Relaxed surfaces of PS6RePt8O32 (P-4)

Miller indices refer to the conventional cell with roughly a = 8.7 Å, c = 8.9 Å. A slab's termination, or an adsorbate's site, needn't be the most stable one. Unless it was free, the lattice is the bulk crystal's, which may come from another functional.

A (100) slab (64 O, 2 P, 16 Pt, 2 Re and 12 S atoms), relaxed in r2SCAN with the first 48 atoms held:
96
Lattice="8.936 0 0 0 8.6504 0 0 0 30.7438" pbc="T T F"
O 0.785 3.519 11.745
O 3.562 3.538 11.739
O 0.858 7.843 11.683
O 3.644 7.834 11.752
O 5.292 0.931 11.866
O 8.078 1 11.876
O 5.223 5.277 11.894
O 8.073 5.269 11.879
P 0 0 12.683
S 4.468 0 12.683
Pt 6.685 2.15 12.672
S 4.417 4.325 12.683
S 8.882 4.325 12.683
Pt 6.685 6.5 12.695
O 5.223 3.374 13.473
O 8.073 3.382 13.487
O 5.292 7.719 13.5
O 8.078 7.65 13.49
O 3.644 0.817 13.614
O 0.785 5.131 13.622
O 3.562 5.112 13.627
O 0.858 0.807 13.683
Pt 2.251 0.011 14.833
Pt 2.162 4.265 14.801
O 3.513 3.342 15.91
O 5.423 5.423 16.026
O 0.805 3.491 16.079
O 0.863 7.846 16.065
O 3.713 7.861 16.057
O 5.374 0.944 16.221
O 8.151 0.939 16.202
O 8.131 5.255 16.174
Pt 6.774 6.533 16.948
S 0.054 0 17.008
S 4.519 0 17.008
S 0 4.325 17.008
Re 4.468 4.325 17.008
Pt 6.774 2.118 17.068
O 8.131 3.395 17.842
O 5.374 7.706 17.795
O 8.151 7.712 17.814
O 0.805 5.159 17.938
O 0.863 0.804 17.952
O 3.713 0.79 17.96
O 5.423 3.227 17.991
O 3.513 5.308 18.106
Pt 2.162 4.385 19.216
Pt 2.251 8.639 19.183
O 3.606 3.416 7.124
O 5.482 5.436 7.336
O 0.851 7.777 7.407
O 3.766 7.799 7.404
O 0.882 3.561 7.454
O 5.408 0.887 7.636
O 8.17 0.889 7.592
O 8.111 5.24 7.565
Re 4.474 4.313 8.246
S 0.038 4.276 8.343
S 0.089 8.535 8.329
S 4.524 8.54 8.348
Pt 6.809 2.054 8.444
Pt 6.8 6.509 8.361
O 5.435 3.219 9.247
O 8.097 3.37 9.199
O 5.422 7.673 9.221
O 8.134 7.692 9.236
O 0.887 0.723 9.31
O 3.708 0.694 9.335
O 0.732 5.147 9.364
O 3.464 5.226 9.369
Pt 2.135 4.378 10.537
Pt 2.248 8.591 10.502
O 0.754 3.426 20.268
O 3.587 3.476 20.293
O 8.009 0.892 20.441
O 5.199 5.215 20.408
O 8.096 5.19 20.388
O 5.298 0.835 20.471
O 0.942 7.925 20.484
O 3.539 7.896 20.576
Pt 6.662 2.102 21.209
S 8.878 4.248 21.228
Pt 6.681 6.356 21.195
S 4.422 4.279 21.255
P 8.793 8.585 21.349
S 4.567 8.579 21.394
O 5.267 3.34 22.021
O 8.028 3.326 22.016
O 8.021 7.467 22.047
O 5.371 7.544 22.074
O 0.811 4.97 22.19
O 3.565 5.004 22.226
O 0.338 0.694 22.649
O 4.074 0.685 22.6
Pt 2.172 1.157 22.726
Pt 2.187 3.502 22.871

A (100) slab (64 O, 2 P, 16 Pt, 2 Re and 12 S atoms), relaxed in r2SCAN with the first 50 atoms held:
96
Lattice="8.936 0 0 0 8.6504 0 0 0 31.7883" pbc="T T F"
Pt 2.162 4.385 11.642
Pt 2.251 8.639 11.61
O 0.785 3.519 12.822
O 3.562 3.538 12.816
O 0.858 7.843 12.76
O 3.644 7.834 12.829
O 5.292 0.931 12.943
O 8.078 1 12.953
O 5.223 5.277 12.971
O 8.073 5.269 12.956
Pt 6.685 2.15 13.749
P 0 0 13.76
S 4.468 0 13.76
S 4.417 4.325 13.76
S 8.882 4.325 13.76
Pt 6.685 6.5 13.772
O 5.223 3.374 14.55
O 8.073 3.382 14.564
O 5.292 7.719 14.577
O 8.078 7.65 14.567
O 3.644 0.817 14.691
O 0.785 5.131 14.699
O 3.562 5.112 14.704
O 0.858 0.807 14.76
Pt 2.251 0.011 15.91
Pt 2.162 4.265 15.878
O 3.513 3.342 16.987
O 5.423 5.423 17.103
O 0.863 7.846 17.142
O 3.713 7.861 17.134
O 0.805 3.491 17.156
O 5.374 0.944 17.298
O 8.151 0.939 17.279
O 8.131 5.255 17.251
Pt 6.774 6.533 18.025
S 0.054 0 18.085
S 4.519 0 18.085
Pt 6.774 2.118 18.145
S 0 4.325 18.085
Re 4.468 4.325 18.085
O 8.131 3.395 18.919
O 5.374 7.706 18.872
O 8.151 7.712 18.891
O 0.863 0.804 19.029
O 3.713 0.79 19.037
O 0.805 5.159 19.015
O 5.423 3.227 19.068
O 3.513 5.308 19.183
Pt 2.162 4.385 20.293
Pt 2.251 8.639 20.26
O 3.458 0.119 8.174
Pt 2.184 1.711 8.304
O 5.419 5.188 8.302
O 1.023 8.647 8.267
O 3.452 3.221 8.365
O 0.82 3.344 8.511
O 8.206 5.091 8.482
O 5.436 1.196 8.74
O 8.022 1.152 8.747
Pt 6.774 6.42 9.009
S 4.473 0.205 9.274
S 0.028 0.179 9.362
S 0.07 4.232 9.415
Re 4.41 4.258 9.425
O 5.107 7.543 9.498
Pt 6.748 2.292 9.71
O 8.301 7.57 9.74
O 0.9 5.142 10.247
O 8.163 3.505 10.412
O 3.442 5.324 10.439
O 3.873 0.715 10.516
O 0.668 0.773 10.555
O 5.387 3.384 10.607
O 0.588 3.586 21.289
O 3.762 3.639 21.29
O 5.221 0.783 21.415
O 8.101 0.875 21.375
O 0.933 7.845 21.49
O 3.538 7.801 21.572
Pt 6.663 1.952 22.116
O 5.073 5.385 22.317
O 8.35 5.429 22.328
S 4.381 0.042 22.419
P 0.056 0.092 22.39
S 4.407 4.106 22.57
S 8.914 4.096 22.559
Pt 6.715 6.6 22.804
O 5.333 3.059 23.036
O 7.909 3.131 23.033
O 3.613 0.907 23.326
O 5.224 7.863 23.327
O 8.123 7.873 23.327
O 0.831 1 23.352
Pt 2.201 2.451 23.477
O 0.99 4.089 23.648
O 3.397 4.159 23.648
